Relaxed surfaces of ScNi4Si (Cccm)

Miller indices refer to the conventional cell with roughly a = 4.6 Å, b = 8.3 Å, c = 7.8 Å. A slab's termination, or an adsorbate's site, needn't be the most stable one. Unless it was free, the lattice is the bulk crystal's, which may come from another functional.

A (010) slab (24 Ni, 6 Sc and 6 Si atoms), relaxed in r2SCAN with the first 12 atoms held:
36
Lattice="4.6059 0 0 0 7.8746 0 0 0 25.9021" pbc="T T F"
Ni 2.303 1.969 11.59
Ni 2.303 5.906 11.59
Si 1.151 0 12.241
Ni 3.454 0 12.241
Ni 1.151 3.937 12.241
Si 3.454 3.937 12.241
Ni 0 1.969 12.892
Ni 0 5.906 12.892
Ni 0 0 14.312
Sc 2.303 1.969 14.312
Ni 0 3.937 14.312
Sc 2.303 5.906 14.312
Ni 0 1.969 7.666
Ni 0 5.906 7.666
Si 3.405 0 8.093
Si 1.2 3.937 8.093
Ni 1.045 0 8.208
Ni 3.561 3.937 8.208
Ni 2.303 1.969 8.623
Ni 2.303 5.906 8.623
Ni 2.301 0 10.163
Sc 0 1.969 10.163
Ni 2.305 3.937 10.163
Sc 0 5.906 10.163
Ni 0 1.969 15.711
Ni 0 5.906 15.711
Si 3.436 0 16.32
Si 1.17 3.937 16.32
Ni 1.107 0 16.521
Ni 3.498 3.937 16.521
Ni 2.303 1.969 17.049
Ni 2.303 5.906 17.049
Sc 0 1.969 18.262
Sc 0 5.906 18.262
Ni 2.625 0 18.406
Ni 1.981 3.937 18.406

A (110) slab (24 Ni, 6 Sc and 6 Si atoms), relaxed in r2SCAN with the first 12 atoms held:
36
Lattice="4.7378 0 0 0 7.8746 0 0 0 25.6528" pbc="T T F"
Ni 0.139 1.969 11.475
Ni 0.139 5.906 11.475
Ni 1.38 0 12.165
Si 3.749 0 12.165
Ni 1.38 3.937 12.165
Ni 3.749 3.937 12.165
Ni 2.62 1.969 12.855
Ni 2.62 5.906 12.855
Ni 2.629 0 14.178
Sc 0.26 1.969 14.178
Si 2.629 3.937 14.178
Sc 0.26 5.906 14.178
Ni 2.44 1.949 7.708
Ni 2.44 5.926 7.708
Si 1.261 0 8.105
Ni 3.559 0 8.223
Ni 1.345 3.937 8.333
Ni 3.634 3.937 8.314
Ni 0.129 1.949 8.684
Ni 0.129 5.926 8.684
Ni 0.139 0 10.131
Sc 2.502 1.98 10.152
Si 0.131 3.937 10.182
Sc 2.502 5.895 10.152
Ni 2.63 1.955 15.478
Ni 2.63 5.919 15.478
Ni 3.868 3.937 16.136
Si 1.535 0 16.214
Ni 1.493 3.937 16.178
Ni 3.869 0 16.317
Ni 0.36 1.953 16.925
Ni 0.36 5.921 16.925
Sc 2.724 2.154 17.987
Sc 2.724 5.721 17.987
Ni 0.666 0 18.222
Si 0.294 3.937 18.196

A (101) slab (48 Ni, 12 Sc and 12 Si atoms), relaxed in r2SCAN:
72
Lattice="8.281 0 0 0 9.1227 0 0 0 26.8272" pbc="T T F"
Ni 3.996 5.786 7.761
Ni 2.662 3.965 8.355
Si 1.97 6.269 8.429
Si 2.095 1.681 8.479
Ni 6.509 1.83 8.54
Ni 5.507 4.069 8.516
Ni 6.039 6.406 8.516
Ni 1.326 8.681 8.453
Sc 4.092 8.377 8.648
Ni 6.955 8.646 8.583
Sc 0.026 3.91 8.663
Ni 4.205 2.274 9.327
Ni 8.253 6.83 9.341
Ni 2.742 0.612 10.445
Ni 5.549 0.615 10.398
Ni 2.14 2.914 10.42
Si 6.209 2.912 10.446
Sc 4.135 5.204 10.398
Ni 6.875 5.185 10.421
Ni 2.026 7.477 10.404
Sc 0.01 0.638 10.482
Ni 1.424 5.182 10.451
Si 6.237 7.479 10.457
Ni 0.023 3.47 11.429
Ni 4.139 8.035 11.435
Ni 1.45 1.794 12.416
Sc 4.157 1.795 12.397
Ni 6.866 1.792 12.424
Si 2.093 4.069 12.419
Ni 6.231 4.07 12.421
Ni 5.566 6.349 12.416
Ni 2.706 6.353 12.4
Sc 8.275 6.352 12.411
Si 2.072 8.627 12.424
Ni 6.209 8.633 12.423
Ni 0.011 0.087 13.414
Ni 4.151 4.653 13.413
Ni 2.091 0.67 14.406
Si 6.234 0.671 14.408
Sc 0.017 2.945 14.431
Ni 2.726 2.948 14.404
Ni 5.59 2.946 14.411
Ni 2.068 5.23 14.405
Si 6.213 5.236 14.404
Ni 1.426 7.514 14.412
Sc 4.135 7.511 14.417
Ni 6.847 7.51 14.428
Ni 4.164 1.27 15.398
Ni 8.279 5.828 15.392
Sc 4.15 4.102 16.345
Si 2.069 1.829 16.381
Ni 6.28 1.826 16.407
Ni 1.408 4.125 16.429
Ni 6.882 4.128 16.382
Si 2.097 6.384 16.37
Ni 6.167 6.386 16.423
Ni 2.734 8.678 16.407
Ni 5.564 8.681 16.376
Sc 8.275 8.659 16.429
Ni 0.064 2.467 17.5
Ni 4.113 7.033 17.486
Sc 4.166 0.83 18.164
Ni 2.815 5.217 18.244
Sc 8.232 5.486 18.179
Ni 1.367 0.671 18.312
Ni 2.368 2.91 18.287
Si 6.235 3.059 18.348
Ni 1.898 7.457 18.312
Ni 5.466 5.182 18.374
Si 6.11 7.594 18.398
Ni 6.803 0.775 18.472
Ni 8.136 8.077 19.066

A (001) slab (16 Ni, 4 Sc and 4 Si atoms), relaxed in r2SCAN with the first 12 atoms held:
24
Lattice="4.6059 0 0 2.3029 4.1405 0 0 0 28.6806" pbc="T T F"
Ni 2.303 0 11.387
Si 1.151 2.07 11.387
Ni 3.454 2.07 11.387
Sc 0 0 13.356
Ni 2.303 1.419 13.356
Ni 4.606 2.721 13.356
Ni 2.303 0 15.325
Ni 1.151 2.07 15.325
Si 3.454 2.07 15.325
Sc 0 0 17.293
Ni 2.303 1.419 17.293
Ni 4.606 2.721 17.293
Ni 1.151 2.07 7.438
Ni 2.303 0 7.532
Si 3.454 2.07 7.477
Sc 0 0 9.424
Ni 2.289 1.45 9.414
Ni 4.62 2.691 9.414
Si 1.151 2.07 19.231
Ni 2.303 0 19.275
Ni 3.454 2.07 19.3
Sc 0 0 20.886
Ni 2.224 1.431 21.229
Ni 4.684 2.709 21.229

A (021) slab (48 Ni, 12 Sc and 12 Si atoms), relaxed in r2SCAN:
72
Lattice="4.6059 0 0 0 17.7936 0 0 0 25.8943" pbc="T T F"
Sc 4.564 12.306 7.78
Ni 2.202 8.54 8.194
Ni 4.494 17.399 8.235
Ni 4.429 1.94 8.435
Si 1.241 6.432 8.378
Ni 3.629 6.552 8.416
Ni 2.1 10.857 8.386
Si 3.517 15.287 8.378
Ni 1.277 15.381 8.392
Ni 2.329 13.293 8.703
Ni 0.034 4.433 8.784
Sc 2.277 0.089 9.385
Sc 4.585 9.008 9.352
Ni 2.344 4.893 9.664
Ni 0.04 13.839 9.815
Ni 3.495 11.764 10.133
Ni 1.115 2.891 10.174
Si 3.409 2.887 10.175
Ni 2.354 7.305 10.233
Ni 0.062 16.214 10.248
Si 1.195 11.793 10.27
Ni 0.007 0.831 10.534
Ni 2.321 9.72 10.517
Sc 0.011 5.606 11.059
Sc 2.315 14.507 11.127
Ni 2.277 1.47 11.719
Ni 4.589 10.354 11.703
Ni 2.294 3.888 11.969
Ni 1.149 8.3 12.017
Ni 0.006 12.774 12.013
Ni 3.452 17.213 12.047
Si 3.447 8.326 12.07
Si 1.142 17.228 12.085
Ni 2.315 6.266 12.388
Ni 0.009 15.172 12.409
Sc 4.571 2.111 12.947
Sc 2.279 11.008 12.947
Ni 0.009 6.845 13.485
Ni 2.315 15.751 13.506
Si 1.142 4.788 13.809
Ni 3.452 4.804 13.847
Si 3.447 13.69 13.824
Ni 2.294 0.334 13.926
Ni 0.006 9.242 13.881
Ni 1.149 13.717 13.877
Ni 2.277 2.753 14.175
Ni 4.589 11.662 14.191
Sc 2.315 7.509 14.767
Sc 0.011 16.41 14.835
Ni 0.007 3.392 15.361
Ni 2.321 12.296 15.378
Ni 0.062 5.802 15.646
Si 1.195 10.223 15.625
Ni 1.115 1.331 15.72
Si 3.409 1.336 15.719
Ni 2.354 14.712 15.661
Ni 3.495 10.253 15.761
Ni 0.04 8.177 16.079
Ni 2.344 17.124 16.23
Sc 2.277 4.134 16.509
Sc 4.585 13.008 16.542
Ni 0.034 17.584 17.11
Ni 2.329 8.723 17.192
Ni 4.429 2.282 17.459
Ni 1.277 6.635 17.503
Si 3.517 6.729 17.516
Ni 2.1 11.159 17.509
Ni 3.629 15.465 17.479
Si 1.241 15.584 17.516
Ni 4.494 4.618 17.66
Ni 2.202 13.476 17.701
Sc 4.564 9.711 18.114

A (111) slab (24 Ni, 6 Sc and 6 Si atoms), relaxed in r2SCAN with the first 14 atoms held:
36
Lattice="4.7378 0 0 2.2388 8.8437 0 0 0 25.0379" pbc="T T F"
Sc 2.499 3.427 10.42
Ni 4.859 7.535 11.034
Ni 1.38 0.758 11.316
Ni 3.749 0.758 11.316
Ni 4.868 5.18 11.316
Ni 4.877 2.825 11.598
Sc 2.499 6.933 12.212
Ni 2.62 2.197 12.826
Ni 1.38 4.264 13.108
Si 3.749 4.264 13.108
Si 4.868 8.686 13.108
Ni 4.877 6.331 13.39
Sc 4.998 1.595 14.004
Ni 2.62 5.703 14.618
Ni 0.125 0.471 7.633
Ni 2.274 6.985 7.763
Ni 1.351 2.475 7.897
Ni 3.633 2.482 7.902
Ni 2.459 4.571 8.196
Sc 2.512 0.046 8.723
Ni 4.851 4.107 9.114
Ni 3.604 6.133 9.531
Si 5.954 6.09 9.492
Si 4.884 1.698 9.583
Ni 2.382 8.154 9.802
Ni 2.661 3.366 14.93
Ni 3.751 7.78 14.902
Ni 6.129 7.789 14.879
Ni 2.645 1.027 15.156
Sc 4.973 5.051 15.746
Ni 0.405 0.385 16.48
Si 1.494 2.414 16.733
Ni 3.939 2.451 16.686
Si 2.577 6.826 16.705
Ni 2.534 4.559 16.934
Sc 4.986 8.47 17.205

A (100) slab (40 Ni, 10 Sc and 10 Si atoms), relaxed in r2SCAN:
60
Lattice="7.8746 0 0 0 8.281 0 0 0 26.4147" pbc="T T F"
Si 3.937 2.122 7.621
Ni 3.937 5.848 7.67
Ni 3.937 8.227 8.544
Ni 1.948 1.383 8.566
Ni 5.926 1.383 8.566
Ni 1.987 6.96 8.669
Ni 5.888 6.96 8.669
Ni 0 0.057 8.77
Sc 2.119 4.168 8.764
Sc 5.755 4.168 8.764
Si 0 2.131 9.623
Ni 0 6.254 9.702
Ni 3.937 1.969 9.827
Si 3.937 6.238 9.806
Ni 0 4.148 10.768
Sc 1.949 0.026 10.894
Sc 5.926 0.026 10.894
Ni 1.971 2.708 10.899
Ni 5.904 2.708 10.899
Ni 3.937 4.127 10.931
Ni 1.961 5.573 10.923
Ni 5.913 5.573 10.923
Ni 0 2.096 12.015
Si 0 6.219 12.019
Si 3.937 2.08 12.114
Ni 3.937 6.196 12.085
Ni 0 -0.001 13.185
Ni 3.937 -0.001 13.229
Ni 1.969 1.423 13.207
Ni 5.906 1.423 13.207
Sc 1.969 4.149 13.207
Sc 5.906 4.149 13.207
Ni 1.969 6.875 13.207
Ni 5.906 6.875 13.207
Si 0 2.08 14.301
Ni 0 6.196 14.33
Ni 3.937 2.096 14.4
Si 3.937 6.219 14.395
Sc 1.989 0.026 15.521
Sc 5.886 0.026 15.521
Ni 1.966 2.708 15.515
Ni 5.908 2.708 15.515
Ni 0 4.127 15.484
Ni 1.976 5.573 15.491
Ni 5.899 5.573 15.491
Ni 3.937 4.148 15.647
Ni 0 1.969 16.588
Si 0 6.238 16.609
Ni 3.937 6.254 16.713
Si 3.937 2.131 16.792
Ni 3.937 0.057 17.645
Sc 1.818 4.168 17.651
Sc 6.057 4.168 17.651
Ni 1.951 6.96 17.745
Ni 5.924 6.96 17.745
Ni 1.989 1.383 17.848
Ni 5.886 1.383 17.848
Ni 0 8.227 17.871
Ni 0 5.848 18.744
Si 0 2.122 18.793

A (130) slab (40 Ni, 10 Sc and 10 Si atoms), relaxed in r2SCAN with the first 24 atoms held:
60
Lattice="7.8746 0 0 0 8.0545 0 0 0 25.5882" pbc="T T F"
Ni 0 1.822 11.035
Ni 3.937 1.822 11.035
Ni 0 5.85 11.035
Si 3.937 5.85 11.035
Sc 1.969 3.798 12.219
Sc 5.906 3.798 12.219
Ni 1.969 6.503 12.185
Ni 5.906 6.503 12.185
Si 0 7.825 12.219
Ni 3.937 7.825 12.219
Ni 1.969 1.093 12.253
Ni 5.906 1.093 12.253
Ni 0 1.746 13.403
Si 3.937 1.746 13.403
Ni 0 5.773 13.403
Ni 3.937 5.773 13.403
Ni 1.969 2.399 14.553
Ni 5.906 2.399 14.553
Si 0 3.721 14.587
Ni 3.937 3.721 14.587
Ni 1.969 5.043 14.62
Ni 5.906 5.043 14.62
Sc 1.969 7.748 14.587
Sc 5.906 7.748 14.587
Si 0 7.953 7.539
Ni 1.975 1.166 7.621
Ni 5.899 1.166 7.621
Ni 1.933 6.729 7.634
Ni 5.941 6.729 7.634
Sc 1.954 3.986 7.746
Sc 5.92 3.986 7.746
Ni 3.937 7.964 7.716
Ni 0 1.99 8.537
Si 3.937 1.922 8.621
Ni 0 5.824 8.589
Ni 3.937 5.894 8.62
Ni 1.961 2.543 9.842
Ni 5.913 2.543 9.842
Ni 3.937 3.866 9.8
Si 0 3.862 9.867
Ni 1.972 5.216 9.919
Ni 5.903 5.216 9.919
Sc 2.034 7.915 9.883
Sc 5.841 7.915 9.883
Ni 3.937 1.574 15.706
Si 3.937 5.72 15.746
Ni 0 1.671 15.8
Ni 0 5.689 15.792
Sc 2.018 3.647 16.88
Sc 5.857 3.647 16.88
Ni 1.923 6.412 16.968
Ni 5.951 6.412 16.968
Ni 3.937 7.618 17.015
Si 0 7.693 17.029
Ni 1.923 0.926 17.093
Ni 5.952 0.926 17.093
Si 3.937 1.716 17.933
Ni 3.937 5.299 17.883
Ni 0 2.402 17.984
Ni 0 4.94 17.953

A (131) slab (40 Ni, 10 Sc and 10 Si atoms), relaxed in r2SCAN with the first 24 atoms held:
60
Lattice="8.0545 0 0 3.9507 8.2229 0 0 0 25.7024" pbc="T T F"
Ni 5.503 8.073 10.851
Sc 8.208 8.063 10.883
Ni 10.913 8.053 10.915
Ni 8.284 1.725 11.45
Ni 6.232 5.837 11.45
Ni 10.259 5.837 11.45
Sc 4.257 3.611 12.017
Ni 6.962 3.601 12.049
Ni 9.606 3.62 11.985
Ni 2.282 1.384 12.584
Si 6.309 1.384 12.584
Si 8.284 5.496 12.584
Ni 9.606 7.391 13.119
Sc 4.257 7.381 13.151
Ni 6.962 7.372 13.183
Ni 4.333 1.044 13.718
Ni 6.309 5.155 13.718
Ni 10.336 5.155 13.718
Ni 3.011 2.919 14.317
Ni 5.656 2.939 14.252
Sc 8.361 2.929 14.284
Si 2.358 0.703 14.851
Ni 6.385 0.703 14.851
Si 4.333 4.814 14.851
Ni 6.981 4.762 7.67
Ni 9.382 4.892 7.711
Sc 4.138 4.868 7.755
Si 6.222 2.722 8.14
Si 8.177 6.834 8.109
Ni 1.87 2.678 8.224
Ni 5.449 0.527 8.5
Ni 2.902 0.484 8.686
Sc 8.176 0.579 8.783
Ni 6.118 6.507 9.05
Ni 4.124 2.425 9.073
Ni 10.262 6.576 9.088
Sc 8.194 4.245 9.834
Ni 2.851 4.302 9.797
Ni 5.485 4.296 9.771
Ni 6.162 2.035 10.337
Si 2.227 2.06 10.347
Si 4.191 6.207 10.292
Ni 5.641 6.698 15.366
Sc 8.363 6.708 15.444
Ni 11.077 6.69 15.425
Ni 0.405 0.385 16.023
Ni 6.378 4.446 15.989
Ni 2.349 4.469 16.002
Sc 4.433 2.135 16.516
Ni 1.676 2.282 16.565
Ni 7.153 2.258 16.688
Ni 2.543 0.032 17
Si 6.475 0.011 17.074
Si 8.422 4.106 17.206
Sc 4.419 6.024 17.544
Ni 7.177 5.996 17.616
Ni 9.717 6.027 17.629
Ni 8.486 7.991 18.006
Ni 3.163 3.849 18.058
Ni 5.693 3.88 18.098

A (011) slab (32 Ni, 8 Sc and 8 Si atoms), relaxed in r2SCAN with the first 16 atoms held:
48
Lattice="4.6059 0 0 0 11.4273 0 0 0 25.3348" pbc="T T F"
Ni 2.303 5.673 11.281
Ni 0 11.386 11.281
Ni 2.303 3.288 11.73
Ni 0 9.001 11.73
Ni 2.303 0.903 12.178
Ni 0 6.616 12.178
Sc 0 1.931 13.156
Ni 1.151 4.788 13.156
Si 3.454 4.788 13.156
Sc 2.303 7.645 13.156
Ni 1.151 10.502 13.156
Si 3.454 10.502 13.156
Ni 2.303 2.96 14.135
Ni 0 8.673 14.135
Ni 2.303 0.574 14.583
Ni 0 6.288 14.583
Si 3.372 4.466 7.503
Ni 1.018 4.578 7.457
Si 3.537 10.18 7.503
Ni 1.285 10.292 7.457
Sc 2.359 1.416 7.795
Sc 4.55 7.13 7.795
Ni 4.598 2.729 8.436
Ni 2.311 8.443 8.436
Ni 0.048 0.304 8.819
Ni 2.255 6.017 8.819
Ni 2.242 3.608 9.306
Ni 0.061 9.321 9.306
Si 1.123 1.78 10.34
Ni 3.434 1.777 10.279
Sc 4.585 4.627 10.342
Si 1.18 7.493 10.34
Ni 3.475 7.49 10.279
Sc 2.324 10.34 10.342
Ni 4.601 3.905 15.021
Ni 2.308 9.619 15.021
Sc 2.303 4.968 15.922
Sc 0 10.682 15.922
Si 1.229 2.091 16.033
Ni 3.507 2.06 16.03
Si 1.074 7.805 16.033
Ni 3.402 7.774 16.03
Ni 2.308 0.204 16.965
Ni 4.601 5.918 16.965
Ni 0.187 3.589 17.359
Ni 2.116 9.302 17.359
Ni 0.128 1.056 17.712
Ni 2.175 6.77 17.712

A (201) slab (40 Ni, 10 Sc and 10 Si atoms), relaxed in r2SCAN with the first 24 atoms held:
60
Lattice="8.281 0 0 -4.1405 8.2045 0 0 0 25.3992" pbc="T T F"
Si 2.07 0.97 10.766
Ni 6.211 0.97 10.766
Ni 4.14 5.072 10.766
Sc 0 3.182 11.318
Ni 2.721 3.182 11.318
Ni 5.56 3.182 11.318
Ni 4.14 1.293 11.871
Ni -2.07 5.395 11.871
Si 2.07 5.395 11.871
Ni -1.419 7.608 12.423
Ni 1.419 7.608 12.423
Sc 4.14 7.608 12.423
Ni 2.07 1.616 12.976
Si 6.211 1.616 12.976
Ni 0 5.718 12.976
Ni -1.419 3.829 13.528
Ni 1.419 3.829 13.528
Sc 4.14 3.829 13.528
Ni 0 1.939 14.081
Si -2.07 6.041 14.081
Ni 2.07 6.041 14.081
Ni 1.419 0.05 14.634
Sc 4.14 0.05 14.634
Ni 6.862 0.05 14.634
Si 2.137 4.147 7.606
Ni 5.827 4.191 7.623
Ni 4.264 0.007 7.732
Ni 1.437 6.311 7.972
Ni -1.348 6.329 8.069
Sc 4.141 6.188 8.201
Ni -0.074 4.398 8.491
Si 6.27 0.299 8.556
Ni 2.226 0.358 8.629
Ni 1.383 2.518 9.034
Ni 6.899 2.505 9.023
Sc 4.161 2.444 9.114
Ni 0.035 0.635 9.621
Si -2.059 4.735 9.681
Ni 1.954 4.756 9.731
Ni -2.716 6.957 10.206
Sc 0.011 6.985 10.189
Ni 2.722 6.955 10.231
Ni 6.138 2.23 15.181
Si 2.079 2.265 15.177
Ni 4.144 6.406 15.249
Sc 0.025 4.515 15.656
Ni 2.723 4.487 15.748
Ni 5.555 4.468 15.656
Ni 4.081 2.621 16.41
Ni -2.042 6.68 16.358
Si 2.124 6.757 16.374
Sc -0.018 0.822 16.655
Ni 2.774 0.703 16.793
Ni 5.525 0.721 16.932
Ni 0.046 6.998 17.203
Ni 1.785 2.874 17.285
Si 6.212 2.944 17.353
Sc 4.274 5.129 17.638
Ni -1.173 4.941 17.785
Ni 1.362 5.132 17.762

A (112) slab (32 Ni, 8 Sc and 8 Si atoms), relaxed in r2SCAN with the first 16 atoms held:
48
Lattice="4.7378 0 0 -0.2602 11.2613 0 0 0 25.2337" pbc="T T F"
Ni 2.378 3.184 11.19
Ni -0.121 8.815 11.19
Ni 2.369 5.506 11.672
Si -0.13 11.137 11.672
Ni 0.121 2.198 12.154
Ni 2.36 7.829 12.154
Sc 2.499 1.252 13.079
Si 1.25 4.068 13.079
Ni 3.618 4.068 13.079
Sc 0 6.883 13.079
Ni 1.119 9.698 13.079
Ni 3.488 9.698 13.079
Ni 0.139 0.307 14.004
Ni 2.378 5.938 14.004
Ni 0.13 2.629 14.487
Si 2.369 8.26 14.487
Si 0.972 9.922 7.492
Ni 3.269 9.862 7.494
Ni 3.558 4.037 7.565
Ni 1.116 4.063 7.63
Sc 0.019 1.519 7.767
Sc 2.215 7.276 7.786
Ni 2.361 0.454 8.356
Ni -0.097 5.957 8.408
Ni -0.156 8.352 8.733
Si 2.391 2.736 8.898
Ni 2.381 5.14 9.3
Ni -0.163 10.686 9.365
Ni 1.133 6.976 10.25
Ni 1.248 1.304 10.283
Ni 3.607 1.298 10.292
Sc 0.007 4.142 10.27
Si 3.523 6.955 10.283
Sc 2.236 9.772 10.278
Ni 0.144 4.954 14.939
Ni 2.368 10.574 14.994
Sc 2.517 3.937 15.745
Ni 3.587 6.798 15.848
Sc 0.021 9.58 15.814
Ni 1.404 1.176 15.926
Si 3.835 1.168 15.948
Ni 1.219 6.879 15.904
Ni 2.46 8.698 16.771
Ni 0.16 3.149 16.883
Si 0.078 5.357 17.192
Ni 2.516 11.006 17.299
Ni 2.677 2.21 17.578
Ni -0.067 7.63 17.708
